Relaxed structures: P4/nmm NdSF(001) on Pm-3m BaSnO3(100)

1 cell of NdSF(001) on 1 of BaSnO3(100), with [010] along [010]; the film is strained by +4.9% and +4.9% in the plane and −5.5% along its normal. The learned potential PET-MAD placed the film on the substrate, for up to three pairs of terminations. DFT then relaxed up to 6 Å on each side of the interface, with the rest of the substrate held and the rest of the film rigid, and the same atoms of each slab alone.

The interface (5 Ba, 6 F, 6 Nd, 15 O, 6 S and 5 Sn atoms), relaxed in r2SCAN+rVV10:
43
Lattice="4.1233 0 0 0 4.1233 0 0 0 51.84" pbc="T T F"
O 2.059 2.06 6.635
Ba 0.001 4.122 6.759
O 0 2.06 8.695
Sn 2.061 2.059 8.674
O 2.062 4.122 8.695
O 2.061 2.062 10.744
Ba 4.121 4.12 10.773
O 2.062 0 12.808
O 0 2.062 12.808
Sn 2.062 2.062 12.808
Ba 0 0 14.869
O 2.062 2.062 14.869
O 2.062 0 16.931
O 0 2.062 16.931
Sn 2.062 2.062 16.931
Ba 0 0 18.992
O 2.062 2.062 18.992
Sn 2.062 2.062 21.046
O 2.062 0 21.056
O 0 2.062 21.056
O 2.062 2.062 23.102
Ba 0 0 23.156
Sn 2.062 2.062 25.13
O 2.063 0 25.21
O 0 2.06 25.211
S 2.061 2.064 27.603
Nd 4.121 0.004 28.037
F 2.062 0.002 29.621
F 4.122 2.062 29.621
Nd 2.062 2.062 31.112
S 0 0.001 31.877
S 2.062 2.062 33.935
Nd 0 0.002 34.691
F 2.061 0 36.165
F 0 2.063 36.168
Nd 2.062 2.063 37.641
S 0 0.001 38.398
S 2.062 2.062 40.456
Nd 4.123 4.123 41.254
F 4.123 2.061 42.816
F 2.063 4.12 42.815
Nd 2.059 2.061 44.389
S 4.117 0.006 45.249

The strained slab of P4/nmm NdSF(001) alone (6 F, 6 Nd and 6 S atoms), relaxed in r2SCAN+rVV10:
18
Lattice="4.1233 0 0 0 4.1233 0 0 0 32" pbc="T T F"
S 2.06 2.067 7.125
Nd 0 0.004 7.98
F 2.062 0.004 9.464
F 0 2.066 9.464
Nd 2.062 2.066 10.937
S 0 0.004 11.71
S 2.062 2.066 13.769
Nd 0 0.005 14.524
F 2.061 0.004 15.998
F 0 2.066 16.001
Nd 2.062 2.067 17.474
S 0 0.004 18.231
S 2.062 2.066 20.29
Nd 4.123 0.003 21.087
F 2.063 0.001 22.648
F 4.123 2.065 22.649
Nd 2.059 2.065 24.222
S 4.117 0.01 25.082

The interface (5 Ba, 6 F, 6 Nd, 15 O, 6 S and 5 Sn atoms), relaxed in r2SCAN+rVV10:
43
Lattice="4.1233 0 0 0 4.1233 0 0 0 51.84" pbc="T T F"
Sn 2.06 2.06 6.52
O 4.122 2.059 6.502
O 2.064 4.122 6.502
O 2.062 2.061 8.546
Ba 4.122 4.12 8.493
O 0.001 2.061 10.602
Sn 2.062 2.06 10.608
O 2.064 4.122 10.603
Ba 0 0 12.663
O 2.062 2.062 12.663
O 2.062 0 14.725
O 0 2.062 14.725
Sn 2.062 2.062 14.725
Ba 0 0 16.786
O 2.062 2.062 16.786
O 2.062 0 18.848
O 0 2.062 18.848
Sn 2.062 2.062 18.848
Ba 0 0 20.875
O 2.062 2.062 20.908
O 2.062 0 22.921
O 0 2.062 22.921
Sn 2.062 2.062 22.986
Ba 0 0 24.792
O 2.062 2.062 25.068
S 4.123 0.003 27.739
Nd 2.061 2.065 28.337
F 2.061 0.003 29.852
F 0 2.065 29.852
Nd 0 0.003 31.322
S 2.061 2.065 32.087
S 0 0.003 34.146
Nd 2.062 2.065 34.901
F 2.061 0.003 36.379
F 4.122 2.064 36.375
Nd 0.001 0.004 37.851
S 2.061 2.065 38.608
S 0 0.003 40.667
Nd 2.061 2.063 41.464
F 2.061 0.002 43.026
F 0.001 2.061 43.025
Nd 4.12 0.002 44.599
S 2.055 2.07 45.459
